Relaxed crystal structures

Pt3In3Ge4 (Im-3m), relaxed in r2SCAN:
{"group": "Im-3m", "cell": {"a": 9.127}, "sites": [["Pt", "12e", 0.3186, 0, 0], ["In", "12d", 0.25, 0, 0.5], ["Ge", "16f", 0.1678, 0.1678, 0.1678]]}

Pt12In12Ge16H (P4/mmm), no spin, relaxed in r2SCAN:
{"group": "P4/mmm", "cell": {"a": 9.172, "c": 9.145}, "sites": [["Pt", "2g", 0, 0, 0.311], ["Pt", "4l", 0.3201, 0, 0], ["Pt", "2h", 0.5, 0.5, 0.1774], ["Pt", "4o", 0.1869, 0.5, 0.5], ["In", "4m", 0.2581, 0, 0.5], ["In", "4n", 0.2491, 0.5, 0], ["In", "4i", 0, 0.5, 0.2503], ["Ge", "8r", 0.1698, 0.1698, 0.1653], ["Ge", "8r", 0.3332, 0.3332, 0.3302], ["H", "1b", 0, 0, 0.5]]}

Pt3InSn5 (Imm2), relaxed in r2SCAN:
{"group": "Imm2", "cell": {"a": 4.553, "b": 13.698, "c": 6.461}, "sites": [["Pt", "2a", 0, 0, 0], ["Pt", "4d", 0, 0.3316, -0.01], ["In", "2b", 0, 0.5, 0.2444], ["Sn", "4d", 0, 0.1679, 0.2423], ["Sn", "2b", 0, 0.5, 0.7468], ["Sn", "4d", 0, 0.1627, 0.7419]]}

Hf4Pt4InSb3 (P-43m), relaxed in r2SCAN:
{"group": "P-43m", "cell": {"a": 6.367}, "sites": [["Hf", "1b", 0.5, 0.5, 0.5], ["Hf", "3d", 0.5, 0, 0], ["Pt", "4e", 0.2501, 0.2501, 0.2501], ["In", "1a", 0, 0, 0], ["Sb", "3c", 0, 0.5, 0.5]]}

Hf8Pt8In4Sb4H (P2), no spin, relaxed in r2SCAN:
{"group": "P2", "cell": {"a": 6.334, "b": 6.369, "c": 12.735, "beta": 90.59}, "sites": [["Hf", "2e", 0.2298, 0, 0.1132], ["Hf", "2e", 0.2476, 0.4931, 0.3802], ["Hf", "2e", 0.2519, 0.4875, 0.8707], ["Hf", "2e", 0.2527, 0.9927, 0.6288], ["Pt", "1a", 0, 0.7156, 0], ["Pt", "1b", 0, 0.7479, 0.5], ["Pt", "1c", 0.5, 0.2456, 0], ["Pt", "1d", 0.5, 0.2376, 0.5], ["Pt", "2e", 0.0013, 0.2416, 0.7476], ["Pt", "2e", 0.489, 0.7407, 0.2499], ["In", "2e", 0.2524, 0.4932, 0.6248], ["In", "2e", 0.2579, 0.9852, 0.8726], ["Sb", "2e", 0.2486, 0.9915, 0.374], ["Sb", "2e", 0.25, 0.4881, 0.1272], ["H", "1a", 0, 0.1202, 0]]}

Pt3InGa5 (Imm2), relaxed in r2SCAN:
{"group": "Imm2", "cell": {"a": 4.239, "b": 12.663, "c": 6.102}, "sites": [["Pt", "2a", 0, 0, 0.015], ["Pt", "4d", 0, 0.3263, -0.0193], ["In", "2b", 0, 0.5, 0.2417], ["Ga", "4d", 0, 0.1684, 0.2433], ["Ga", "2b", 0, 0.5, 0.7493], ["Ga", "4d", 0, 0.1663, 0.7333]]}

Pt3InGe5 (Imm2), relaxed in r2SCAN:
{"group": "Imm2", "cell": {"a": 4.277, "b": 12.908, "c": 6.094}, "sites": [["Pt", "2a", 0, 0, 0.015], ["Pt", "4d", 0, 0.3273, -0.0235], ["In", "2b", 0, 0.5, 0.2398], ["Ge", "4d", 0, 0.1692, 0.2361], ["Ge", "2b", 0, 0.5, 0.7488], ["Ge", "4d", 0, 0.1639, 0.7325]]}

Pt4InSn3 (P63/mmc), relaxed in r2SCAN:
{"group": "P6_3/mmc", "cell": {"a": 8.257, "c": 5.496}, "sites": [["Pt", "2a", 0, 0, 0], ["Pt", "6g", 0.5, 0, 0], ["In", "2d", "1/3", "2/3", 0.75], ["Sn", "6h", 0.1673, 0.3346, 0.25]]}

Pt3In3Sn4 (Im-3m), relaxed in r2SCAN:
{"group": "Im-3m", "cell": {"a": 9.559}, "sites": [["Pt", "12e", 0.335, 0, 0], ["In", "12d", 0.25, 0, 0.5], ["Sn", "16f", 0.1654, 0.1654, 0.1654]]}

Pt3InSn5 (Imm2), relaxed in BEEF-vdW:
{"group": "Imm2", "cell": {"a": 4.657, "b": 13.987, "c": 6.585}, "sites": [["Pt", "2a", 0, 0, 0], ["Pt", "4d", 0, 0.3317, -0.0095], ["In", "2b", 0, 0.5, 0.2448], ["Sn", "4d", 0, 0.1678, 0.2429], ["Sn", "2b", 0, 0.5, 0.7472], ["Sn", "4d", 0, 0.1631, 0.742]]}

Pt3InSn5 (C2/c), relaxed in r2SCAN:
{"group": "C2/c", "cell": {"a": 14.45, "b": 6.458, "c": 9.112, "beta": 108.51}, "sites": [["Pt", "4a", 0, 0, 0], ["Pt", "8f", 0.1685, 0.4937, 0.8346], ["In", "4e", 0, 0.2554, 0.25], ["Sn", "4e", 0, 0.7525, 0.25], ["Sn", "8f", 0.1652, 0.2521, 0.0861], ["Sn", "8f", 0.1654, 0.7516, 0.0797]]}

Pt3InSn5 (C2/m), relaxed in r2SCAN:
{"group": "C2/m", "cell": {"a": 9.153, "b": 9.129, "c": 9.401, "beta": 90.24}, "sites": [["Pt", "8j", 0.2497, 0.254, 0.1581], ["Pt", "2c", 0, 0, 0.5], ["Pt", "2d", 0, 0.5, 0.5], ["In", "4i", 0.251, 0, 0.3268], ["Sn", "4i", 0.7496, 0, 0.332], ["Sn", "8j", 0, 0.2496, 0.328], ["Sn", "4i", 0.1576, 0, 0.0034], ["Sn", "4g", 0, 0.3426, 0]]}
